Relaxed point defects in LaBO3 (Pnma)

Each is one defect in a periodic cell, named by the atoms that it adds and removes. Nearby atoms may have rearranged, and its site needn't be the most stable one. Unless it was free, the lattice is the bulk crystal's, which may come from another functional.

One O vacancy (B16La16O47, charge +2), loosely relaxed in r2SCAN:
79
Lattice="0 -10.2327 0 5.8685 -5.1163 8.2606 -5.8685 -5.1163 8.2606" pbc="T T T"
O -0.511 -2.5 1.427
O -0.554 -10.354 1.463
O -0.563 -7.609 1.49
O -0.476 -5.237 1.553
B -0.496 -11.554 2.139
B -0.456 -6.444 2.219
La -1.595 -8.996 3.401
O -0.551 -11.582 3.505
La -1.476 -3.828 3.469
O -0.443 -6.497 3.594
La 1.642 -11.669 4.667
O 0.652 -3.808 4.74
La 1.656 -6.174 4.758
O 0.398 -9.441 4.999
O -2.449 -12.895 5.588
O 3.534 -12.878 5.554
O -2.476 -10.169 5.596
O 3.316 -10.144 5.617
O -2.352 -7.791 5.599
O 3.347 -7.762 5.585
O -2.418 -5.04 5.606
O 3.546 -5.002 5.577
B 0.435 -8.682 5.99
B 0.491 -13.989 6.114
B -2.478 -14.079 6.283
B 3.486 -14.046 6.275
B -2.44 -8.98 6.293
B 3.342 -8.947 6.289
O 0.476 -12.763 6.752
O 0.494 -4.942 6.815
O 0.551 -7.866 6.936
O 3.476 -14.039 7.641
La -1.576 -11.594 7.577
La 4.427 -11.51 7.587
La 4.449 -6.399 7.557
La -1.475 -6.331 7.583
O -2.405 -14.054 7.656
O -2.343 -9.001 7.661
O 3.463 -8.936 7.657
O -3.513 -6.384 8.819
La -4.505 -14.081 8.946
La 1.41 -14.042 8.943
O -3.55 -11.551 8.881
O 2.348 -11.46 8.882
La -4.453 -8.968 8.928
O 2.376 -6.391 8.884
La 1.556 -8.9 9.15
O -0.417 -10.33 9.602
O -0.54 -15.418 9.703
O -0.568 -12.702 9.688
O -0.441 -7.557 9.71
B -3.43 -11.529 10.247
B 2.461 -11.498 10.248
B -3.408 -6.392 10.18
B 2.454 -6.361 10.248
B -0.453 -11.495 10.343
B -0.477 -16.6 10.404
O -3.461 -15.45 10.898
O 2.379 -15.408 10.934
O 2.418 -12.691 10.929
O -3.374 -10.317 10.907
O -3.393 -7.594 10.862
O -3.493 -12.691 10.976
O 2.486 -10.321 10.973
O 2.468 -7.548 10.96
La -1.391 -8.942 11.631
La -1.52 -14.056 11.679
O -0.521 -11.453 11.713
O -0.584 -16.604 11.77
O 0.517 -14.056 12.996
O 0.596 -8.939 13
La 1.448 -16.628 13.105
La 1.493 -11.516 13.104
B 0.452 -14.062 14.364
B 0.488 -8.948 14.37
O 0.495 -17.997 15.074
O 0.465 -15.249 15.064
O 0.507 -12.878 15.063
O 0.508 -10.137 15.062

One B vacancy (B15La16O48, charge -3), loosely relaxed in r2SCAN:
79
Lattice="0 -10.2327 0 5.8685 -5.1163 8.2606 -5.8685 -5.1163 8.2606" pbc="T T T"
O -0.479 -10.334 1.426
O -0.476 -7.569 1.427
O -0.506 -5.206 1.446
O -0.505 -2.469 1.447
B -0.492 -11.512 2.137
B -0.492 -6.393 2.142
La -1.537 -3.836 3.397
O -0.629 -11.505 3.497
La -1.418 -8.945 3.48
O -0.627 -6.4 3.501
O 0.626 -8.958 4.354
O 0.435 -3.832 4.692
La 1.335 -11.176 4.982
La 1.327 -6.737 4.976
O -2.445 -12.887 5.586
O 3.422 -12.877 5.603
O -2.427 -10.14 5.602
O 3.507 -10.135 5.589
O -2.424 -7.767 5.602
O 3.51 -7.774 5.59
O -2.446 -5.02 5.588
O 3.42 -5.034 5.604
B 0.468 -3.837 6.048
B -2.457 -14.069 6.289
B 3.4 -14.071 6.28
B -2.43 -8.954 6.297
B 3.476 -8.955 6.293
O 0.516 -12.906 6.775
O 0.518 -5.003 6.772
O 0.486 -10.332 6.966
O 0.483 -7.574 6.966
La -1.366 -11.491 7.55
La 4.433 -11.533 7.546
La 4.437 -6.375 7.55
La -1.367 -6.419 7.554
O -2.38 -14.071 7.656
O 3.522 -14.074 7.656
O -2.384 -8.954 7.665
O 3.542 -8.954 7.655
La 1.241 -8.954 8.629
La 1.459 -14.067 8.938
O 2.449 -11.56 8.886
O -3.537 -11.502 8.858
O -3.537 -6.403 8.857
O 2.449 -6.352 8.885
La -4.407 -14.07 9.017
La -4.417 -8.951 8.986
O -0.452 -15.449 9.732
O -0.452 -12.693 9.734
O -0.593 -10.323 9.761
O -0.588 -7.585 9.758
B -3.397 -11.498 10.224
B -3.398 -6.41 10.224
B 2.453 -11.523 10.255
B 2.452 -6.385 10.254
B -0.485 -16.634 10.436
B -0.485 -11.507 10.438
O -3.321 -15.444 10.891
O 2.392 -15.428 10.948
O -3.32 -12.696 10.892
O -3.445 -10.315 10.909
O -3.448 -7.592 10.908
O 2.388 -12.711 10.952
O 2.413 -10.347 10.953
O 2.41 -7.558 10.957
La -1.459 -14.076 11.689
La -1.588 -8.947 11.739
O -0.539 -16.606 11.806
O -0.542 -11.534 11.808
O 0.589 -14.07 13.013
O 0.545 -8.955 13.006
La 1.533 -16.621 13.068
La 1.538 -11.519 13.066
B 0.501 -14.069 14.38
B 0.486 -8.954 14.373
O 0.519 -18 15.067
O 0.517 -15.256 15.071
O 0.515 -12.882 15.069
O 0.521 -10.14 15.068

One interstitial O atom (B16La16O49, charge -2), loosely relaxed in r2SCAN:
81
Lattice="0 -10.2327 0 5.8685 -5.1163 8.2606 -5.8685 -5.1163 8.2606" pbc="T T T"
O -0.502 -10.332 1.429
O -0.573 -7.567 1.426
O -0.521 -2.477 1.437
O -0.569 -5.193 1.455
B -0.477 -11.522 2.122
B -0.513 -6.393 2.136
La -1.442 -8.96 3.434
La -1.522 -3.847 3.428
O -0.547 -11.519 3.493
O -0.582 -6.368 3.507
La 1.503 -6.381 4.727
La 1.503 -11.505 4.809
O 0.56 -8.987 4.763
O 0.533 -3.798 4.751
O 3.432 -7.766 5.546
O -2.44 -12.865 5.564
O 3.429 -12.873 5.564
O -2.448 -10.149 5.592
O 3.412 -10.141 5.561
O -2.432 -7.772 5.603
O -2.448 -5.009 5.567
O 3.397 -5.015 5.579
B 0.475 -8.96 6.128
B 0.456 -3.821 6.126
B 3.406 -8.951 6.245
B -2.471 -14.052 6.26
B 3.423 -14.06 6.259
B -2.463 -8.961 6.284
O 0.469 -12.867 6.824
O 0.496 -10.146 6.825
O 0.491 -7.767 6.806
O 0.483 -5.013 6.801
La 4.468 -11.502 7.529
La -1.445 -6.374 7.537
La 4.462 -6.401 7.502
O 3.569 -14.052 7.621
O -2.394 -14.039 7.627
La -1.499 -11.482 7.63
O 3.497 -8.942 7.612
O -2.378 -8.991 7.656
O -3.8 -11.483 8.797
O 2.474 -11.502 8.849
O -3.476 -6.405 8.847
O 2.423 -6.395 8.865
La 1.521 -14.078 8.972
La -4.469 -13.985 8.956
La -4.447 -9.05 8.979
La 1.414 -8.996 8.958
O -0.549 -15.411 9.66
O -0.378 -10.328 9.707
O -0.507 -7.552 9.697
O -1.894 -12.129 9.945
O 0.254 -12.697 10.174
B -3.268 -11.609 10.164
B 2.548 -11.515 10.217
B -3.426 -6.394 10.212
B 2.478 -6.406 10.231
B -0.496 -16.586 10.379
B -0.582 -11.568 10.447
O 2.452 -15.458 10.941
O -3.434 -15.436 10.904
O 2.736 -12.665 10.933
O -3.365 -10.329 10.872
O 2.417 -10.327 10.913
O -3.481 -7.578 10.919
O 2.435 -7.593 10.922
O -3.867 -12.693 10.964
La -1.532 -13.982 11.599
La -1.489 -9.003 11.639
O -0.539 -16.563 11.745
O -0.665 -11.332 11.885
O 0.599 -8.903 12.945
O 0.542 -14.016 12.958
La 1.456 -11.524 12.974
La 1.483 -16.623 13.066
B 0.467 -14.044 14.326
B 0.487 -8.95 14.308
O 0.491 -18.003 15.018
O 0.485 -15.247 14.992
O 0.5 -12.876 15.042
O 0.489 -10.147 14.976

One interstitial B atom (B17La16O48, charge +3), loosely relaxed in r2SCAN:
81
Lattice="0 -10.2327 0 5.8685 -5.1163 8.2606 -5.8685 -5.1163 8.2606" pbc="T T T"
O -0.058 -7.047 0.701
O -0.562 -2.286 1.414
O -0.541 -10.142 1.56
O -0.548 -4.96 1.621
B -0.341 -6.26 1.886
B -0.563 -11.38 2.172
O -0.397 -6.852 3.09
La -1.576 -3.752 3.442
O -0.677 -11.477 3.54
La -1.582 -8.992 3.574
O 0.568 -8.997 4.747
O 0.52 -3.924 4.672
La 1.415 -11.524 4.765
La 1.477 -6.449 4.768
O 3.394 -12.883 5.537
O 3.35 -10.104 5.511
O -2.352 -12.898 5.621
O 3.426 -7.731 5.558
O -2.412 -5.043 5.591
O 3.411 -5.028 5.553
O -2.454 -10.162 5.673
O -2.47 -7.786 5.672
B 0.498 -3.895 6.047
B 0.506 -8.992 6.114
B 3.375 -14.074 6.241
B 3.339 -8.921 6.226
B -2.398 -14.093 6.305
B -2.487 -8.977 6.384
O 0.553 -12.926 6.733
O 0.552 -10.182 6.818
O 0.517 -7.799 6.794
O 0.538 -5.074 6.752
La 3.931 -11.456 7.43
La -1.314 -11.551 7.543
La 4.38 -6.387 7.544
O 3.458 -14.03 7.612
O 3.39 -8.981 7.597
La -1.364 -6.425 7.569
O -2.325 -14.112 7.674
O -2.404 -8.979 7.741
B -4.954 -11.684 7.933
O -3.684 -11.515 8.655
O 2.362 -6.381 8.828
La 1.398 -14.115 8.941
O -3.44 -6.412 8.95
O 2.267 -11.524 8.991
La 1.371 -8.958 8.982
La -4.304 -14.318 9.077
La -4.446 -8.755 9.108
O -0.505 -15.473 9.73
O -0.484 -12.733 9.731
O -0.528 -7.617 9.707
O -0.524 -10.363 9.77
B -3.446 -11.545 10.115
B 2.426 -6.389 10.19
B -3.319 -6.423 10.323
B -0.485 -16.668 10.413
B -0.451 -11.559 10.448
B 2.385 -11.524 10.369
O -3.324 -12.737 10.724
O -3.428 -10.374 10.776
O 2.395 -15.449 10.908
O 2.378 -7.581 10.887
O -3.358 -15.469 11.006
O 2.388 -12.715 11.046
O 2.373 -10.334 11.047
O -3.396 -7.604 11.009
La -1.41 -14.122 11.727
La -1.463 -8.988 11.718
O -0.554 -16.69 11.778
O -0.471 -11.589 11.826
La 1.58 -16.686 12.96
La 1.53 -11.5 13.173
O 0.558 -8.833 13.155
O 0.498 -14.469 13.271
B 0.597 -19.11 14.502
B 0.474 -14.321 14.605
O 0.901 -17.863 15.169
O 0.46 -13.108 15.21
O 0.516 -10.037 15.205
O 0.514 -15.527 15.472

One interstitial B atom (B17La16O48, charge +2, atomic moments summing to 0.5 μB), loosely relaxed in r2SCAN:
81
Lattice="0 -10.2327 0 5.8685 -5.1163 8.2606 -5.8685 -5.1163 8.2606" pbc="T T T"
O 0.001 -7.084 0.649
O -0.553 -2.277 1.41
O -0.513 -10.139 1.543
O -0.509 -4.956 1.597
B -0.545 -6.32 1.834
B -0.536 -11.37 2.17
O -0.34 -6.843 3.103
La -1.54 -3.775 3.392
O -0.634 -11.465 3.535
La -1.58 -8.934 3.512
O 0.572 -8.986 4.745
La 1.461 -6.458 4.747
O 0.539 -3.928 4.678
La 1.447 -11.511 4.798
O -2.315 -12.894 5.604
O 3.405 -12.882 5.586
O -2.443 -10.152 5.646
O 3.364 -10.118 5.56
O -2.47 -7.776 5.648
O 3.425 -7.745 5.578
O -2.404 -5.037 5.57
O 3.421 -5.026 5.572
B 0.49 -8.982 6.11
B 0.492 -3.898 6.051
B -2.377 -14.088 6.284
B 3.374 -14.077 6.274
B 3.34 -8.933 6.261
B -2.482 -8.97 6.354
O 0.54 -12.929 6.736
O 0.527 -10.171 6.814
O 0.493 -7.796 6.797
O 0.515 -5.073 6.76
O -4.87 -12.755 6.889
La -1.314 -11.538 7.549
La 4.371 -6.393 7.538
O 3.426 -14.057 7.648
La 3.924 -11.474 7.597
O 3.371 -8.97 7.635
La -1.381 -6.426 7.564
O -2.311 -14.115 7.655
O -2.406 -8.967 7.713
B -4.914 -11.689 7.926
O -3.643 -11.495 8.67
O 2.354 -6.386 8.818
La 1.362 -14.105 8.96
O 2.056 -11.533 8.958
La 1.341 -8.973 9.006
O -3.445 -6.413 8.961
La -4.284 -14.299 9.067
La -4.45 -8.787 9.127
O -0.528 -15.47 9.744
O -0.547 -12.735 9.746
O -0.551 -7.612 9.716
O -0.561 -10.359 9.789
B -3.446 -11.537 10.132
B 2.43 -6.388 10.176
B 2.467 -11.546 10.3
B -3.329 -6.424 10.333
B -0.501 -16.667 10.425
B -0.484 -11.559 10.457
O -3.337 -12.733 10.741
O -3.41 -10.368 10.799
O 2.408 -15.444 10.889
O 2.386 -7.576 10.882
O -3.358 -15.47 11.017
O 2.332 -12.723 11.035
O 2.445 -10.339 10.995
O -3.404 -7.602 11.024
La -1.48 -8.984 11.742
O -0.556 -16.688 11.789
La -1.432 -14.117 11.767
O -0.482 -11.586 11.837
La 1.605 -16.675 12.947
La 1.566 -11.492 13.106
O 0.58 -8.838 13.144
O 0.506 -14.463 13.266
B 0.63 -19.106 14.495
B 0.481 -14.33 14.604
O 0.449 -13.118 15.212
O 0.516 -10.028 15.199
O 0.553 -15.536 15.456

B in place of one O atom (B17La16O47, charge +5), loosely relaxed in r2SCAN:
80
Lattice="0 -10.2327 0 5.8685 -5.1163 8.2606 -5.8685 -5.1163 8.2606" pbc="T T T"
O -0.522 -2.45 1.426
O -0.554 -10.298 1.455
O -0.612 -7.556 1.496
O -0.378 -5.195 1.53
B -0.487 -11.496 2.129
B -0.42 -6.393 2.211
La -1.379 -3.819 3.445
O -0.524 -11.504 3.498
La -1.519 -8.992 3.453
O -0.391 -6.423 3.591
La 1.647 -11.548 4.638
La 1.662 -6.158 4.821
O 0.638 -3.579 4.955
O -2.47 -12.867 5.474
O -2.696 -10.071 5.533
O 3.343 -10.096 5.531
O 0.12 -9.711 5.524
O -2.401 -7.713 5.546
O -2.461 -5.012 5.511
O 3.363 -7.718 5.636
O 3.559 -4.966 5.574
O 3.46 -12.837 5.726
B -2.53 -14.049 6.183
B -2.546 -8.891 6.235
B 0.29 -8.685 6.221
B 0.555 -13.87 6.291
B 3.319 -8.938 6.274
B 3.459 -14.058 6.366
O 0.547 -7.639 6.874
O 0.61 -12.531 7.005
O 0.477 -4.764 6.998
La -1.947 -11.51 7.345
La -1.581 -6.26 7.535
O -2.489 -14.01 7.556
La 4.553 -11.451 7.563
O -2.366 -8.953 7.598
O 3.346 -9.041 7.647
La 4.515 -6.364 7.558
O 3.452 -14.184 7.716
B 0.981 -11.761 8.087
O 0.099 -10.828 8.643
O 2.203 -11.85 8.699
O -3.562 -6.34 8.807
La -4.533 -14.034 8.941
O -3.593 -11.49 8.937
La -4.452 -8.895 8.916
O 2.449 -6.458 8.985
La 1.488 -14.405 9.162
La 1.555 -8.743 9.16
O -0.623 -15.522 9.672
O -0.521 -7.672 9.744
O -0.47 -12.811 9.775
B -0.259 -11.517 9.998
B 2.502 -11.631 10.166
B -3.481 -6.351 10.165
B -3.443 -11.471 10.307
B -0.589 -6.457 10.39
B 2.579 -6.458 10.356
O 2.695 -10.391 10.601
O -3.545 -15.403 10.883
O 2.431 -12.748 10.893
O -3.47 -7.542 10.859
O 2.498 -15.504 11.036
O -3.491 -12.639 11.03
O -3.369 -10.262 10.962
O 2.504 -7.639 11.038
O -0.21 -10.774 11.084
La -1.609 -14.12 11.655
O -0.713 -16.629 11.761
La -1.528 -8.834 11.789
O 0.426 -13.918 12.896
La 1.364 -16.621 13.033
La 1.473 -11.442 13.035
O 0.584 -8.896 13.005
B 0.433 -13.979 14.269
B 0.501 -8.908 14.371
O 0.431 -15.183 14.951
O 0.555 -12.814 14.992
O 0.525 -17.945 15.072
O 0.525 -10.099 15.051

B in place of one O atom (B17La16O47, charge +2, atomic moments summing to 0.6 μB), loosely relaxed in r2SCAN:
80
Lattice="0 -10.2327 0 5.8685 -5.1163 8.2606 -5.8685 -5.1163 8.2606" pbc="T T T"
O -0.598 -7.622 1.393
O -0.564 -10.386 1.453
O -0.471 -2.524 1.498
O -0.456 -5.281 1.812
B -0.494 -11.553 2.17
B -0.39 -6.571 2.213
O 2.049 -7.717 3.038
O -0.609 -11.52 3.534
La -1.699 -9.131 3.452
La -1.593 -3.753 3.455
O -0.124 -6.902 3.589
B 0.821 -8.037 3.832
La 1.584 -11.565 4.765
O 0.527 -3.751 4.809
La 1.722 -5.997 5.198
O -2.485 -12.907 5.594
O 3.497 -12.837 5.626
O -2.577 -10.194 5.586
O 3.44 -10.091 5.555
B 0.601 -8.613 5.619
O -2.42 -7.823 5.611
O -2.387 -5.051 5.556
O 3.507 -7.709 5.654
O 3.759 -4.947 5.66
O 0.375 -9.894 5.99
B 0.397 -13.894 6.175
B -2.482 -14.108 6.275
B -2.501 -9.012 6.296
B 3.44 -8.927 6.29
B 3.554 -14 6.351
O 0.537 -7.635 6.591
O 0.437 -12.684 6.813
O 0.436 -4.828 6.915
La -1.449 -6.395 7.535
O -2.429 -14.107 7.641
La -1.553 -11.532 7.565
La 4.404 -11.511 7.612
La 4.538 -6.446 7.613
O 3.473 -14.005 7.707
O -2.412 -9.068 7.667
O 3.51 -8.994 7.666
O 2.35 -6.417 8.783
La -4.483 -14.17 8.947
O 2.308 -11.474 8.879
La 1.431 -8.941 8.911
O -3.499 -6.47 8.858
La 1.393 -14.003 8.968
La -4.44 -8.996 9.037
O -3.505 -11.768 9.154
O -0.489 -10.347 9.646
O -0.536 -15.438 9.714
O -0.598 -12.723 9.708
O -0.476 -7.581 9.656
B 2.438 -11.479 10.248
B -3.375 -6.459 10.22
B 2.376 -6.408 10.151
B -0.487 -16.636 10.373
B -0.493 -11.524 10.371
B -3.543 -11.626 10.494
O -3.399 -15.499 10.913
O 2.307 -15.464 10.865
O 2.44 -12.673 10.947
O 2.428 -10.299 10.945
O -3.384 -7.654 10.916
O 2.371 -7.594 10.852
O -3.391 -10.446 11.132
O -0.585 -16.672 11.745
La -1.462 -14.127 11.725
O -0.522 -11.506 11.743
La -1.383 -8.974 11.66
O 0.608 -8.978 13.027
La 1.406 -16.681 13.115
O 0.524 -14.138 13.065
La 1.503 -11.534 13.111
B 0.491 -14.122 14.441
B 0.506 -8.985 14.396
O 0.469 -18.033 15.092
O 0.563 -12.934 15.125
O 0.582 -10.171 15.096
O 0.503 -15.302 15.156

One La vacancy (B32La31O96, charge -3), relaxed in r2SCAN:
159
Lattice="0 10.2327 -8.2606 0 10.2327 8.2606 11.7369 0 -8.2606" pbc="T T T"
O 10.861 10.07 -15.046
B 11.161 8.936 -14.362
O 8.194 10.14 -13.841
La 10.274 11.512 -13.187
O 11.189 8.929 -12.984
O 11.187 14.094 -12.985
La 7.383 8.962 -11.697
O 9.315 7.576 -10.936
O 9.31 10.322 -10.941
O 9.311 12.702 -10.94
B 6.396 11.51 -10.397
B 9.297 11.512 -10.252
B 9.289 6.382 -10.243
O 6.382 7.593 -9.712
O 6.477 10.319 -9.714
O 6.477 12.702 -9.715
La 10.323 8.946 -8.983
La 10.322 14.076 -8.985
La 10.361 3.752 -8.928
O 9.359 6.389 -8.875
La 4.416 9.028 -8.932
O 3.893 11.51 -8.932
O 9.388 11.513 -8.881
O 9.358 16.633 -8.878
O 8.175 3.823 -7.666
O 8.273 8.942 -7.66
O 8.274 14.083 -7.659
La 7.306 6.382 -7.577
O 2.499 8.777 -7.599
La 7.309 11.511 -7.569
La 7.305 16.64 -7.577
O 10.859 2.719 -6.786
O 5.371 5.017 -6.806
O 11.275 5.048 -6.787
O 5.386 7.745 -6.806
O 11.223 7.77 -6.821
O 5.431 10.119 -6.771
O 11.234 10.142 -6.819
O 5.43 12.905 -6.77
O 11.235 12.882 -6.818
O 5.387 15.278 -6.805
O 11.225 15.254 -6.819
O 11.276 17.974 -6.786
B 8.288 3.82 -6.3
B 8.335 8.944 -6.292
B 8.337 14.08 -6.291
B 8.289 19.203 -6.3
B 2.486 8.88 -6.243
B 2.486 14.142 -6.245
B 5.375 3.827 -6.116
B 11.159 3.854 -6.102
B 5.422 8.921 -6.094
B 11.249 8.953 -6.125
B 5.423 14.102 -6.093
B 11.25 14.071 -6.123
O 8.192 2.65 -5.58
O 2.445 5.004 -5.606
O 8.34 5.017 -5.613
O 8.292 7.758 -5.596
O 8.316 10.133 -5.602
O 8.318 12.891 -5.602
O 8.296 15.266 -5.594
O 8.341 18.006 -5.613
O 2.384 7.674 -5.532
O 2.521 10.008 -5.482
O 2.52 13.013 -5.486
O 2.384 15.348 -5.534
La 4.254 11.512 -4.924
La 4.358 6.387 -4.828
La 10.251 6.401 -4.833
O 11.16 8.952 -4.758
La 10.237 11.511 -4.837
O 11.16 14.073 -4.757
La 4.359 16.637 -4.829
La 10.255 16.624 -4.833
O 5.301 3.824 -4.747
O 5.331 8.889 -4.73
O 5.331 14.133 -4.729
O 5.304 19.196 -4.746
O 6.379 11.511 -3.557
O 6.383 1.277 -3.507
O 0.549 6.361 -3.506
O 6.438 6.358 -3.525
La 1.522 8.945 -3.47
O 0.556 11.512 -3.529
La 1.522 14.079 -3.471
O 6.438 16.664 -3.527
La 1.493 3.812 -3.425
La 7.384 3.828 -3.437
La 7.367 8.95 -3.433
La 7.37 14.073 -3.434
O 3.41 2.464 -2.677
O 3.445 5.205 -2.655
O 9.313 5.214 -2.678
O 3.468 7.578 -2.705
O 9.308 7.586 -2.687
O 3.433 10.323 -2.657
O 9.252 10.328 -2.716
O 3.433 12.701 -2.659
O 9.253 12.693 -2.717
O 3.466 15.444 -2.704
O 9.309 15.437 -2.685
O 3.444 17.816 -2.655
B 6.354 6.372 -2.156
B 0.48 11.512 -2.165
B 6.309 11.511 -2.194
B 6.354 16.65 -2.158
B 0.489 6.378 -2.135
B 0.487 16.645 -2.139
B 3.506 1.278 -1.962
B 3.437 6.402 -1.982
B 9.288 6.409 -1.984
B 3.416 11.512 -1.972
B 9.217 11.511 -2.021
B 3.436 16.619 -1.982
O 0.346 2.497 -1.69
O 0.507 7.575 -1.459
O 6.373 7.572 -1.477
O 0.506 10.327 -1.463
O 6.341 10.325 -1.488
O 0.506 12.698 -1.464
O 6.342 12.697 -1.488
O 0.504 15.448 -1.461
O 6.374 15.451 -1.479
O 0.537 5.201 -1.429
O 6.383 5.196 -1.449
O 0.535 17.821 -1.432
La 4.417 3.76 -0.671
La 4.428 8.949 -0.716
La 10.36 9.04 -0.668
O 9.274 11.511 -0.655
La 4.429 14.074 -0.718
O 3.52 6.457 -0.619
O 3.496 11.513 -0.601
O 3.519 16.566 -0.619
O 2.371 8.972 0.592
O 8.175 8.967 0.595
O 2.37 14.052 0.591
O 2.5 4.013 0.659
La 1.462 6.371 0.706
La 1.429 11.513 0.688
La 7.269 11.511 0.692
La 1.46 16.652 0.706
O 5.323 10.144 1.446
O 5.322 12.878 1.444
O 5.37 7.773 1.455
B 2.457 8.969 1.96
B 2.457 14.055 1.959
B 5.376 8.962 2.146
O 2.445 7.788 2.656
O 2.432 10.155 2.651
O 2.43 12.869 2.651
La 4.341 11.511 3.445
O 0.624 11.511 4.583
O 0.546 6.427 4.752
La 1.492 8.979 4.835
O 3.409 10.325 5.584
B 0.426 11.512 5.967
O 0.345 10.294 6.571
